Relaxed structures: CsFeF4

In CsFeF4, one Cs atom in 4 was replaced by Rb or Ba. All runs used one cell of 24 atoms, in which the atoms and the lattice relaxed.

Rb substituting for Cs in CsFeF4 (Pbcm), 1 in 4, spin-polarized, not the ground state, relaxed in PBEsol:
24
Lattice="6.3932 -0.0757 0 -0.09 7.7734 0 0 0 7.8256" pbc="T T T"
Fe 0.01 0.006 0.008
Fe 6.329 3.804 0.005
F 0.469 1.954 0.123
F 4.523 3.414 0.297
F 1.737 7.448 0.281
Rb 3.142 1.605 1.956
F 0.251 4.096 1.956
Cs 3.31 5.575 1.956
F 5.936 7.643 1.956
F 4.523 3.414 3.616
F 1.737 7.448 3.632
F 0.469 1.954 3.79
Fe 0.01 0.006 3.905
Fe 6.329 3.804 3.908
F 5.844 5.756 4.023
F 4.592 0.327 4.14
F 1.741 4.256 4.185
F 0.358 0.038 5.869
Cs 2.938 2.083 5.869
F 5.993 3.624 5.869
Cs 3.313 6.006 5.869
F 4.592 0.327 7.599
F 1.741 4.256 7.553
F 5.844 5.756 7.716

Ba substituting for Cs in CsFeF4 (Pbcm), 1 in 4, spin-polarized, not the ground state, relaxed in PBEsol:
24
Lattice="6.252 -0.1605 0 -0.1893 7.8304 0 0 0 7.8504" pbc="T T T"
F 0.476 1.983 0.079
F 4.314 3.217 0.423
F 1.667 7.569 0.458
F 5.734 -0.084 1.963
Ba 3.412 1.313 1.963
F 0.23 4.081 1.963
Cs 3.101 5.402 1.963
F 4.314 3.217 3.502
F 1.667 7.569 3.467
F 0.476 1.983 3.846
Fe 0.038 0.006 3.927
Fe 6.115 3.754 3.928
F 5.584 5.722 3.96
F 4.459 0.331 4.164
F 1.648 4.346 4.265
Cs 2.787 2.152 5.888
F 5.652 3.613 5.888
Cs 3.172 6.096 5.888
F 0.252 7.779 5.888
F 1.648 4.346 7.51
F 4.459 0.331 7.611
Fe 0.038 0.006 7.848
Fe 6.115 3.754 7.848
F 5.584 5.722 7.815
